Relaxed structures from a DFT study of the reaction O-H* + ZnEt2 → O-ZnEt* + C2H6 (first ligand exchange) on hydroxylated monoclinic HfO2(-111), with 2.3 terminal OH and 2.3 bridging OH per nm²

They can include metastable forms and reference structures, such as a clean host or a free molecule. Learned potentials proposed many of the starting structures, and made any amorphous part.

A slab (C2H16Hf36O78Zn), relaxed in r2SCAN+rVV10 with the first 45 atoms held:
133
Lattice="11.8704 0 0 -4.9449 11.0328 0 0 0 27.5" pbc="T T F"
H 5.751 0.775 6.004
H 0.148 4.439 6
H 6.411 8.122 6.001
O 6.536 0.742 6.556
O 0.933 4.409 6.553
O 7.196 8.091 6.554
H 7.313 2.317 6.789
H 1.708 5.995 6.787
H -3.897 9.674 6.787
O 7.827 3.063 7.194
O 2.221 6.74 7.193
O -3.384 10.418 7.194
O 10.59 0.437 7.717
O 4.985 4.115 7.717
O -0.62 7.793 7.717
O 4.18 0.523 7.891
O -1.425 4.201 7.891
O 4.84 7.878 7.891
O 1.743 1.992 8.309
Hf 9.5 2.307 8.263
O 8.008 5.67 8.308
Hf 3.895 5.984 8.263
O 2.403 9.348 8.307
Hf -1.71 9.662 8.263
Hf 6.26 0.164 8.485
O 8.253 0.694 8.528
Hf 3.756 2.563 8.468
Hf 0.655 3.841 8.484
O 2.648 4.372 8.528
Hf -1.849 6.241 8.467
Hf 6.92 7.519 8.484
O -2.957 8.05 8.527
Hf 4.416 9.918 8.467
Hf 0.508 0.409 8.787
Hf 6.774 4.087 8.787
Hf 1.168 7.764 8.787
O 5.817 2.116 9.188
O 0.213 5.793 9.187
O 6.478 9.47 9.187
O -0.556 2.245 9.378
O 5.71 5.923 9.378
O 0.104 9.6 9.378
O 8.502 3.201 9.728
O 2.897 6.879 9.728
O -2.708 10.556 9.728
O 3.696 2.764 10.434
O -1.904 6.449 10.437
O 4.361 10.125 10.434
O 6.613 0.144 10.787
O 1.007 3.829 10.787
O 7.278 7.509 10.788
O 0.205 0.299 10.938
O 6.469 3.975 10.939
O 0.866 7.653 10.941
Hf 5.491 1.977 11.297
Hf -0.114 5.657 11.3
Hf 6.15 9.333 11.294
Hf -0.269 2.279 11.545
Hf 5.998 5.957 11.539
Hf 0.394 9.628 11.549
O 4.226 0.411 11.619
O -1.383 4.093 11.613
O 4.884 7.768 11.602
O 9.627 1.68 11.683
O 4.021 5.358 11.679
O -1.586 9.037 11.682
Hf -2.697 10.855 11.748
Hf 8.51 3.496 11.755
Hf 2.91 7.171 11.759
Hf 8.361 0.115 11.987
Hf 2.754 3.798 11.985
Hf -2.847 7.47 11.993
O 1.766 1.796 12.353
O 8.029 5.475 12.351
O 2.436 9.146 12.358
O 7.237 1.947 12.502
O 1.63 5.629 12.51
O -3.975 9.31 12.511
O 4.543 3.002 12.844
O -1.056 6.679 12.86
O 5.208 10.35 12.851
O -0.28 2.551 13.575
O 5.983 6.235 13.567
O 0.388 9.879 13.577
O 8.802 3.521 13.921
O 3.21 7.2 13.935
O -2.406 10.887 13.914
O 2.418 3.659 14.082
O -3.178 7.349 14.094
O 3.087 11.007 14.087
Hf 1.47 1.693 14.51
Hf 7.701 5.361 14.513
Hf 2.146 9.026 14.518
O 5.595 1.383 14.732
Hf 7.591 1.921 14.8
Hf 4.489 3.206 14.809
O -0.02 5.074 14.768
Hf 1.991 5.607 14.81
Hf -1.109 6.891 14.829
O 6.275 8.76 14.774
Hf -3.615 9.305 14.772
Hf 5.154 10.564 14.815
O 0.24 0.11 14.979
Hf -1.267 3.467 15.036
O 6.499 3.75 14.979
O 0.905 7.451 15.009
Hf -0.59 10.821 15.028
Hf 5.051 7.127 15.077
O 9.663 1.566 15.408
O 4.053 5.229 15.406
O -1.556 8.936 15.398
O 3.262 1.659 15.574
O -2.374 5.349 15.581
O 3.934 9.016 15.589
O 0.415 2.713 16.1
O 6.682 6.344 16.067
O 1.076 10.063 16.103
H 0.929 3.465 16.499
H 1.589 10.813 16.505
O 7.298 1.346 16.731
O 1.703 5.008 16.736
O -3.85 8.897 16.807
H 8.083 1.307 17.283
H 2.492 4.958 17.281
H -3.073 9.154 17.314
Zn 7.926 6.886 17.369
H -0.882 6.109 17.549
H -1.083 7.857 17.78
C -1.198 6.88 18.263
C -2.626 6.629 18.77
H -0.457 6.847 19.067
H 9.173 5.625 19.197
H -2.854 7.322 19.586

A slab (C2H16Hf36O78Zn), relaxed in r2SCAN+rVV10 with the first 45 atoms held:
133
Lattice="11.8704 0 0 -4.9449 11.0328 0 0 0 27.5" pbc="T T F"
H 5.751 0.775 6.004
H 0.148 4.439 6
H 6.411 8.122 6.001
O 6.536 0.742 6.556
O 0.933 4.409 6.553
O 7.196 8.091 6.554
H 7.313 2.317 6.789
H 1.708 5.995 6.787
H -3.897 9.674 6.787
O 7.827 3.063 7.194
O 2.221 6.74 7.193
O -3.384 10.418 7.194
O 10.59 0.437 7.717
O 4.985 4.115 7.717
O -0.62 7.793 7.717
O 4.18 0.523 7.891
O -1.425 4.201 7.891
O 4.84 7.878 7.891
O 1.743 1.992 8.309
Hf 9.5 2.307 8.263
O 8.008 5.67 8.308
Hf 3.895 5.984 8.263
O 2.403 9.348 8.307
Hf -1.71 9.662 8.263
Hf 6.26 0.164 8.485
O 8.253 0.694 8.528
Hf 3.756 2.563 8.468
Hf 0.655 3.841 8.484
O 2.648 4.372 8.528
Hf -1.849 6.241 8.467
Hf 6.92 7.519 8.484
O -2.957 8.05 8.527
Hf 4.416 9.918 8.467
Hf 0.508 0.409 8.787
Hf 6.774 4.087 8.787
Hf 1.168 7.764 8.787
O 5.817 2.115 9.188
O 0.213 5.793 9.187
O 6.478 9.47 9.187
O -0.555 2.245 9.378
O 5.71 5.923 9.378
O 0.105 9.6 9.378
O 8.502 3.201 9.728
O 2.897 6.879 9.728
O -2.708 10.556 9.728
O 3.696 2.758 10.434
O -1.905 6.439 10.434
O 4.358 10.124 10.435
O 6.608 0.145 10.789
O 1.008 3.82 10.784
O 7.277 7.516 10.788
O 0.206 0.294 10.939
O 6.47 3.977 10.941
O 0.866 7.653 10.939
Hf 5.493 1.977 11.295
Hf -0.107 5.647 11.288
Hf 6.143 9.334 11.295
Hf -0.275 2.273 11.546
Hf 6.004 5.956 11.543
O 4.227 0.41 11.634
O -1.378 4.091 11.624
O 4.882 7.772 11.603
Hf 0.388 9.624 11.551
O 9.621 1.685 11.675
O 4.022 5.358 11.678
O -1.594 9.032 11.675
Hf -2.695 10.849 11.747
Hf 8.506 3.514 11.77
Hf 2.911 7.173 11.759
Hf 8.359 0.124 11.983
Hf 2.756 3.795 11.981
Hf -2.851 7.453 11.991
O 1.767 1.787 12.358
O 8.033 5.489 12.362
O 2.424 9.152 12.362
O 7.233 1.951 12.502
O 1.633 5.624 12.501
O -3.981 9.307 12.529
O 4.547 3.008 12.841
O -1.041 6.677 12.837
O 5.208 10.368 12.848
O -0.29 2.513 13.579
O 5.978 6.238 13.558
O 0.349 9.836 13.593
O 8.797 3.509 13.927
O 3.185 7.204 13.93
O -2.406 10.866 13.922
O 2.413 3.649 14.076
O -3.132 7.364 14.099
O 3.077 11.011 14.082
Hf 1.464 1.687 14.513
Hf 2.139 9.023 14.517
Hf 7.668 5.413 14.607
O 5.591 1.383 14.712
O -0.009 5.052 14.715
O 6.253 8.778 14.741
Hf -3.651 9.306 14.746
Hf 7.589 1.931 14.794
Hf 4.487 3.211 14.804
Hf 2.001 5.601 14.794
Hf -1.079 6.829 14.797
Hf 5.133 10.57 14.815
O 0.243 0.098 15.03
Hf -1.281 3.453 15.031
O 6.494 3.752 15
O 0.896 7.441 15.033
Hf -0.586 10.844 15.032
Hf 5.056 7.118 15.082
O 9.654 1.564 15.422
O 4.037 5.222 15.386
O -1.589 8.97 15.537
O 3.262 1.661 15.573
O -2.334 5.329 15.575
O 3.922 9.031 15.59
O 6.65 6.395 16.039
O 0.415 2.715 16.094
O 1.075 10.081 16.098
H 0.925 3.471 16.491
H 1.595 10.834 16.495
O 7.282 1.336 16.722
O 1.688 5.012 16.722
H 7.386 7.881 16.762
O -3.863 8.648 16.772
H 8.062 1.3 17.283
H 2.466 4.973 17.284
Zn -2.16 8.098 17.358
H -0.447 6.272 17.561
H 0.88 8.394 17.948
C -0.808 7.049 18.25
C 0.392 7.85 18.758
H -1.293 6.497 19.06
H 1.136 7.188 19.21
H 0.103 8.582 19.515
